Relaxed surfaces of Ga3SbAs4Al4P2 (Imm2)

Miller indices refer to the conventional cell with roughly a = 4.0 Å, b = 28.1 Å, c = 5.7 Å. A slab's termination, or an adsorbate's site, needn't be the most stable one. Unless it was free, the lattice is the bulk crystal's, which may come from another functional.

A (100) slab (24 Al, 24 As, 18 Ga, 12 P and 6 Sb atoms), relaxed in r2SCAN:
84
Lattice="5.6715 0 0 0 28.1525 0 0 0 24.3221" pbc="T T F"
Sb 4.354 14.076 6.555
As 4.316 2.116 6.872
As 4.395 9.878 6.928
As 4.395 18.275 6.928
As 4.316 26.036 6.872
P 4.422 6.039 7.155
P 4.422 22.113 7.155
Ga 5.389 0 7.429
Ga 5.537 11.923 7.521
Ga 5.537 16.229 7.521
Al 5.536 4.064 7.648
Al 5.536 24.088 7.648
Al 5.598 7.945 7.741
Al 5.598 20.208 7.741
Ga 2.991 14.076 8.854
Al 3.121 9.947 9.036
Al 3.121 18.205 9.036
Sb 1.687 0 9.101
Ga 3.165 2.154 9.066
As 1.701 11.979 9.106
As 1.701 16.173 9.106
Ga 3.165 25.998 9.066
As 1.707 4.119 9.211
Al 3.175 6.098 9.154
P 1.73 8.007 9.241
P 1.73 20.146 9.241
Al 3.175 22.055 9.154
As 1.707 24.033 9.211
Sb 4.48 14.076 11.025
As 4.508 2.103 11.147
As 4.523 9.929 11.092
As 4.523 18.224 11.092
As 4.508 26.05 11.147
Ga 0.108 0 11.202
Al 0.272 4.109 11.228
P 4.539 6.056 11.161
Al 0.338 7.958 11.207
Ga 0.293 11.923 11.151
Ga 0.293 16.229 11.151
Al 0.338 20.195 11.207
P 4.539 22.096 11.161
Al 0.272 24.043 11.228
Al 3.174 6.118 13.115
Al 3.107 9.967 13.094
Ga 2.944 14.076 13.12
Al 3.107 18.185 13.094
Al 3.174 22.034 13.115
Ga 3.129 2.153 13.171
As 1.688 4.147 13.23
P 1.703 8.02 13.161
As 1.672 11.973 13.175
As 1.672 16.179 13.175
P 1.703 20.133 13.161
As 1.688 24.005 13.23
Ga 3.129 25.999 13.171
Sb 1.644 0 13.297
P 4.565 6.07 15.081
As 4.543 9.957 15.111
As 4.543 18.196 15.111
P 4.565 22.083 15.081
As 4.536 2.097 15.216
Al 0.339 7.979 15.168
Sb 4.522 14.076 15.221
Al 0.339 20.174 15.168
As 4.536 26.056 15.216
Al 0.285 4.129 15.286
Ga 0.33 11.922 15.256
Ga 0.33 16.23 15.256
Al 0.285 24.024 15.286
Ga 0.156 0 15.468
Al 2.762 6.131 16.581
Al 2.762 22.021 16.581
Al 2.7 10.012 16.674
Al 2.7 18.141 16.674
Ga 2.701 2.153 16.801
Ga 2.701 26 16.801
Ga 2.553 14.076 16.893
P 1.586 8.037 17.167
P 1.586 20.116 17.167
As 1.559 4.199 17.394
As 1.48 11.96 17.45
As 1.48 16.192 17.45
As 1.559 23.954 17.394
Sb 1.519 0 17.767

A (172) slab (24 Al, 24 As, 18 Ga, 12 P and 6 Sb atoms), relaxed in r2SCAN with the first 28 atoms held:
84
Lattice="9.8339 0 0 -3.2657 16.2445 0 0 0 24.5618" pbc="T T F"
As -0.708 9.08 11.219
Al 6.666 9.115 11.237
Ga 3.392 11.384 11.212
As 5.843 11.438 11.23
Ga 0 13.936 11.155
As 2.556 0.036 11.345
P 5.851 4.601 11.324
Al 0.154 6.777 11.303
P 2.575 6.854 11.285
Sb 2.563 13.861 11.284
Ga 0.106 0.079 11.384
Al 6.66 2.352 11.351
As 9.12 2.384 11.372
Al 3.431 4.624 11.4
As 5.844 7.924 13.227
Al 3.384 7.958 13.244
Ga 0.111 10.227 13.219
As 2.561 10.282 13.237
Ga 6.552 12.779 13.162
P 2.57 3.445 13.331
Al 6.707 5.62 13.31
P -0.707 5.697 13.292
Sb -0.718 12.705 13.291
Al 3.379 1.196 13.359
As 5.839 1.228 13.38
Al 0.149 3.468 13.407
As 5.843 15.124 13.353
Ga 3.392 15.167 13.391
Sb 2.86 0.206 6.817
As 5.948 11.444 6.994
As 2.696 13.867 6.972
As 9.178 2.607 7.09
As 5.9 4.822 7.169
P -0.707 9.152 7.229
P 2.541 6.96 7.269
Ga 0.377 0.474 7.529
Ga 0.377 14.063 7.596
Al 3.658 11.75 7.697
Ga 6.855 2.695 7.784
Al 3.571 4.967 7.829
Al 6.88 9.362 7.798
Al 0.301 7.168 7.893
Ga 6.651 12.51 9.113
Ga 3.315 15.047 9.063
As 2.538 10.234 9.223
Al 0.073 10.254 9.169
As -0.725 12.602 9.197
Sb 5.906 15.04 9.195
As 5.835 1.148 9.335
Ga 3.372 1.16 9.274
Al 0.067 3.485 9.284
Al 6.651 5.737 9.34
Al 3.374 7.923 9.257
P 5.788 7.966 9.337
As 2.534 3.469 9.398
P -0.767 5.71 9.383
As 2.561 6.788 15.236
P 9.136 2.276 15.307
Al 3.437 4.494 15.322
P 5.857 4.528 15.257
Al 0.085 6.776 15.317
Ga 6.64 9.01 15.316
As -0.736 9.102 15.252
Sb 5.767 11.497 15.32
Al 0.078 0.017 15.423
As 2.539 0.002 15.359
Al 6.723 2.317 15.427
Ga 3.17 11.483 15.358
As 2.537 13.89 15.369
Ga 0.092 13.929 15.491
Al 3.696 1.517 16.831
Al 0.435 3.693 16.789
Al 6.913 5.941 16.793
Ga 3.629 8.213 16.882
Ga 0.138 10.653 16.906
Al 3.613 15.45 16.873
Ga 6.885 13.172 16.958
P 5.939 1.269 17.392
P 2.695 3.535 17.351
As -0.601 5.764 17.457
As 5.962 8.037 17.503
As -0.645 12.855 17.6
As 5.923 15.304 17.573
Sb 2.579 10.451 17.768

A (110) slab (24 Al, 24 As, 18 Ga, 12 P and 6 Sb atoms), relaxed in r2SCAN:
84
Lattice="5.6715 0 0 0 28.4376 0 0 0 26.2097" pbc="T T F"
As 4.118 2.013 7.246
As 2.326 15.872 7.589
Ga 4.743 28.055 7.76
P 4.215 5.921 8.015
P 1.824 20.11 8.007
Al 5.318 3.861 8.239
As 4.159 9.77 8.248
As 1.832 24.065 8.205
Al 2.99 18.126 8.353
Ga 3.21 26.084 8.747
Al 5.395 7.733 8.826
Al 2.985 22.002 8.757
Sb 4.276 14.303 8.876
Sb 1.472 28.09 8.93
Ga 5.308 11.728 9.041
Ga 2.89 1.825 9.357
Ga 0.595 16.023 9.421
As 1.49 3.782 9.813
As 4.857 18.009 9.845
Al 2.965 5.737 10.005
Al 0.586 20.007 10.02
P 1.52 7.642 10.331
P 4.788 21.884 10.277
Al 0.505 23.87 10.316
Al 2.889 9.614 10.377
As 1.498 11.684 10.688
As 4.598 25.772 10.759
Ga 2.933 13.71 11.07
Ga 0.04 27.911 11.1
As 4.331 1.505 11.41
As 1.756 15.764 11.541
Al 0.062 3.484 11.791
Al 3.304 17.709 11.795
P 4.319 5.421 11.999
P 1.941 19.665 11.994
Al 0.107 7.311 12.271
Al 3.42 21.542 12.251
As 4.308 9.307 12.408
As 1.822 23.44 12.392
Ga 3.17 25.426 12.696
Ga 0.169 11.211 12.761
Sb 4.492 13.385 13.109
Sb 1.657 27.569 13.1
Ga 3.005 1.306 13.449
Ga 0.334 15.528 13.514
As 1.472 3.209 13.802
As 4.658 17.514 13.818
Al 2.943 5.205 13.939
Al 0.584 19.412 13.958
P 1.483 7.096 14.211
P 4.777 21.29 14.216
Al 2.897 9.033 14.419
Al 0.468 23.245 14.414
As 4.592 25.19 14.669
As 1.495 11.012 14.799
Ga 2.876 13.043 15.11
Ga 0.097 27.244 15.139
As 4.333 0.833 15.522
As 1.762 15.182 15.451
Al 0.053 2.902 15.832
P 4.356 4.875 15.879
Al 3.341 17.084 15.893
P 1.953 19.07 15.932
Al 0.129 6.779 16.205
Al 3.422 20.947 16.19
As 4.326 8.734 16.397
As 2.021 22.945 16.365
Ga 3.431 24.931 16.789
Ga 0.055 10.692 16.853
Ga 2.472 0.789 17.168
Sb 4.308 12.864 17.279
Sb 1.441 26.651 17.333
Al 2.559 4.784 17.383
Ga 0.374 14.87 17.463
Al 0.149 18.952 17.453
Al 0.154 22.828 17.857
As 1.323 2.747 17.961
Al 2.482 8.656 17.971
As 4.667 16.889 18.005
P 1.379 6.595 18.195
P 4.659 20.844 18.202
Ga 1.907 12.899 18.45
As 5.162 25.082 18.621
As 1.283 10.503 18.964
